Relaxed point defects in NaSi (C2/c)

Each is one defect in a periodic cell, named by the atoms that it adds and removes. Nearby atoms may have rearranged, and its site needn't be the most stable one. Unless it was free, the lattice is the bulk crystal's, which may come from another functional.

One Na vacancy (Na47Si48, charge -1), relaxed in r2SCAN:
95
Lattice="12.0931 6.4286 0.0849 0.7447 -9.6429 9.7484 -0.7447 -9.6429 -9.7484" pbc="T T T"
Na 0.26 -8.626 -8.395
Si 3.403 -6.778 -8.345
Si 9.461 -3.472 -8.318
Na 6.217 -5.349 -8.249
Si 11.104 -5.152 -7.814
Si 2.858 -8.489 -6.794
Si 8.907 -5.143 -6.721
Na 1.672 -11.76 -6.286
Na 7.658 -8.498 -6.212
Si 4.549 -6.872 -6.226
Si 10.579 -3.502 -6.184
Na 7.613 -2.219 -6.238
Na 2.057 -5.163 -6.134
Na 4.517 -10.212 -5.252
Na 10.536 -6.974 -5.248
Na 10.583 -0.576 -5.233
Na 0.788 -9.056 -4.453
Na 6.573 -5.631 -4.456
Na 3.756 -1.487 -3.592
Si 0.735 -12.576 -3.504
Si 0.761 -6.117 -3.499
Si 6.799 -9.367 -3.429
Na 3.61 -7.486 -3.425
Na 9.624 -4.287 -3.405
Si 6.841 -2.871 -3.425
Si 2.4 -10.919 -2.994
Si 8.363 -7.59 -3.044
Si 2.399 -4.463 -2.911
Si 8.491 -1.205 -2.904
Si 0.21 -10.918 -1.883
Si 6.239 -7.684 -1.84
Si 0.19 -4.514 -1.836
Si 6.293 -1.237 -1.802
Si 1.871 -12.578 -1.375
Na 5.053 -10.681 -1.353
Si 8.006 -9.243 -1.352
Na 11.051 -7.484 -1.362
Na 5.081 -4.251 -1.375
Si 1.854 -6.169 -1.346
Si 7.987 -2.868 -1.293
Na 11.092 -1.054 -1.302
Na 1.84 -15.497 -0.398
Na 7.916 -12.237 -0.402
Na 1.834 -9.083 -0.405
Na 7.905 -5.83 -0.391
Na 1.847 -2.64 -0.431
Na 7.909 0.603 -0.358
Na 4.182 -13.444 0.45
Na 4.175 -0.627 0.393
Na 10.268 -10.193 0.52
Na 4.157 -7.042 0.466
Na 10.243 -3.804 0.522
Na 10.213 2.642 0.491
Si 4.064 -9.991 1.41
Na 7.05 -8.603 1.432
Si 10.208 -6.723 1.434
Na 0.962 -5.368 1.417
Si 4.149 -3.508 1.398
Na 1.074 -11.814 1.455
Na 7.018 -2.101 1.452
Si 10.157 -0.27 1.48
Si 5.854 -11.539 1.807
Si 5.806 -5.174 1.896
Si 5.796 1.165 1.855
Si 11.907 -8.344 1.995
Si 11.832 -1.922 1.972
Si 3.619 -5.166 3.015
Si 3.795 -11.735 3.06
Si 9.698 -8.362 3.08
Si 9.653 -1.925 3.101
Si 5.301 -9.93 3.475
Na 2.416 -8.612 3.469
Na 8.433 -5.398 3.513
Si 5.29 -3.511 3.517
Si 11.327 -6.666 3.567
Si 11.314 -0.258 3.59
Na 5.255 -7.013 4.461
Na 11.284 -3.775 4.543
Na 1.512 -12.304 5.318
Na 7.567 -9.092 5.319
Na 1.525 -5.844 5.283
Na 7.573 -2.647 5.34
Si 1.523 -9.386 6.221
Si 7.53 -6.142 6.308
Na 4.361 -4.278 6.296
Na 10.429 -1.029 6.342
Na 10.405 -7.509 6.359
Si 3.159 -7.702 6.714
Si 9.198 -4.485 6.812
Si 0.997 -7.735 7.86
Si 7.002 -4.468 7.913
Si 2.706 -9.389 8.301
Na 5.774 -7.541 8.351
Si 8.652 -6.128 8.442
Na 11.867 -4.259 8.406
